Relaxed surfaces of HgSe (P63mc)

Miller indices refer to the conventional cell with roughly a = 4.3 Å, c = 7.1 Å. A slab's termination, or an adsorbate's site, needn't be the most stable one. Unless it was free, the lattice is the bulk crystal's, which may come from another functional.

A (11-20) slab (14 Hg and 14 Se atoms), relaxed in r2SCAN+rVV10:
28
Lattice="7.1086 0 0 0 7.5223 0 0 0 27.169" pbc="T T F"
Se 6.203 2.374 6.884
Se 2.649 5.148 6.884
Hg 3.794 2.954 7.61
Hg 0.24 4.568 7.61
Hg 7.04 1.284 9.126
Hg 3.485 6.239 9.126
Se 2.623 1.261 9.257
Se 6.177 6.262 9.257
Hg 3.513 2.528 11.441
Se 6.19 2.478 11.382
Se 2.636 5.045 11.382
Hg 7.068 4.994 11.441
Se 2.627 1.252 13.584
Hg 7.064 1.273 13.584
Hg 3.509 6.249 13.584
Se 6.182 6.271 13.584
Hg 3.513 2.528 15.728
Hg 7.068 4.994 15.728
Se 6.19 2.478 15.787
Se 2.636 5.045 15.787
Se 2.623 1.261 17.912
Se 6.177 6.262 17.912
Hg 7.04 1.284 18.043
Hg 3.485 6.239 18.043
Hg 3.794 2.954 19.559
Hg 0.24 4.568 19.559
Se 6.203 2.374 20.285
Se 2.649 5.148 20.285

A (21-30) slab (16 Hg and 16 Se atoms), relaxed in r2SCAN+rVV10:
32
Lattice="7.1086 0 0 0 11.4905 0 0 0 24.5649" pbc="T T F"
Se 2.688 9.175 6.938
Se 6.181 6.395 7.445
Hg 0.305 8.631 7.677
Hg 3.778 7.142 8.061
Se 2.703 1.732 8.215
Se 6.087 10.602 8.944
Hg 0.315 1.337 9.046
Hg 3.291 10.775 8.989
Hg 0.007 5.731 9.815
Se 2.665 5.648 9.921
Hg 3.477 3.007 10.335
Se 6.169 3.248 10.355
Hg 6.991 9.799 11.335
Se 2.589 9.836 11.355
Hg 3.457 7.318 11.808
Se 6.163 7.316 11.792
Se 2.609 2.533 12.773
Hg 7.011 2.531 12.757
Se 6.143 0.012 13.21
Hg 3.436 0.05 13.23
Se 2.615 6.601 14.21
Hg 7.031 6.842 14.23
Se 6.219 4.201 14.644
Hg 3.561 4.118 14.75
Hg 3.869 8.512 15.519
Hg 6.845 10.565 15.576
Se 2.533 10.738 15.62
Se 6.257 8.117 16.35
Hg 0.224 2.707 16.504
Hg 3.859 1.218 16.888
Se 2.627 3.454 17.12
Se 6.242 0.674 17.627

A (10-10) slab (8 Hg and 8 Se atoms), relaxed in r2SCAN+rVV10:
16
Lattice="4.343 0 0 0 7.1086 0 0 0 26.6771" pbc="T T F"
Se 2.171 2.752 6.823
Hg 2.171 0.376 7.737
Hg 0 3.327 8.199
Se 0 6.127 8.363
Se 0 2.614 10.774
Hg 0 7.025 10.886
Hg 2.171 3.567 11.958
Se 2.171 6.211 12.172
Se 2.171 2.657 14.505
Hg 2.171 0.012 14.719
Hg 0 3.471 15.791
Se 0 6.168 15.903
Se 0 2.573 18.314
Hg 0 6.881 18.478
Hg 2.171 3.931 18.94
Se 2.171 6.306 19.854

A (10-12) slab (24 Hg and 24 Se atoms), relaxed in r2SCAN+rVV10 with the first 22 atoms held:
48
Lattice="8.686 0 0 0 10.3497 0 0 0 29.6397" pbc="T T F"
Hg 0 1.237 11.375
Hg 4.343 1.237 11.375
Se 2.171 10.067 11.592
Se 6.514 10.067 11.592
Hg 0 5.5 12.237
Hg 4.343 5.5 12.237
Se 0 3.069 13.315
Se 4.343 3.069 13.315
Hg 2.171 8.853 13.959
Hg 6.514 8.853 13.959
Se 0 7.333 14.176
Se 4.343 7.333 14.176
Hg 2.171 2.767 14.82
Hg 6.514 2.767 14.82
Se 2.171 0.336 15.898
Se 6.514 0.336 15.898
Hg 0 6.119 16.542
Hg 4.343 6.119 16.542
Se 2.171 4.599 16.759
Se 6.514 4.599 16.759
Hg 0 0.033 17.403
Hg 4.343 0.033 17.403
Se 4.343 8.163 7.808
Se 0 8.376 8.067
Hg 0 0.449 8.27
Se 4.343 2.107 8.782
Se 0 2.788 9.056
Hg 2.42 8.568 9.351
Hg 6.266 8.568 9.351
Hg 2.608 3.79 9.546
Hg 6.078 3.79 9.546
Se 2.157 5.949 10.755
Se 6.529 5.949 10.755
Se 0 7.943 18.518
Se 4.343 7.952 18.479
Se 0 2.035 19.217
Hg 2.283 3.525 19.203
Hg 6.403 3.525 19.203
Se 4.343 1.845 19.354
Hg 2.211 7.711 20.081
Hg 6.475 7.711 20.081
Hg 0 0.263 21.089
Se 2.451 5.235 21.22
Se 6.235 5.235 21.22
Hg 4.343 0.061 21.324
Hg 0 5.233 21.305
Se 2.092 9.43 22.107
Se 6.594 9.43 22.107
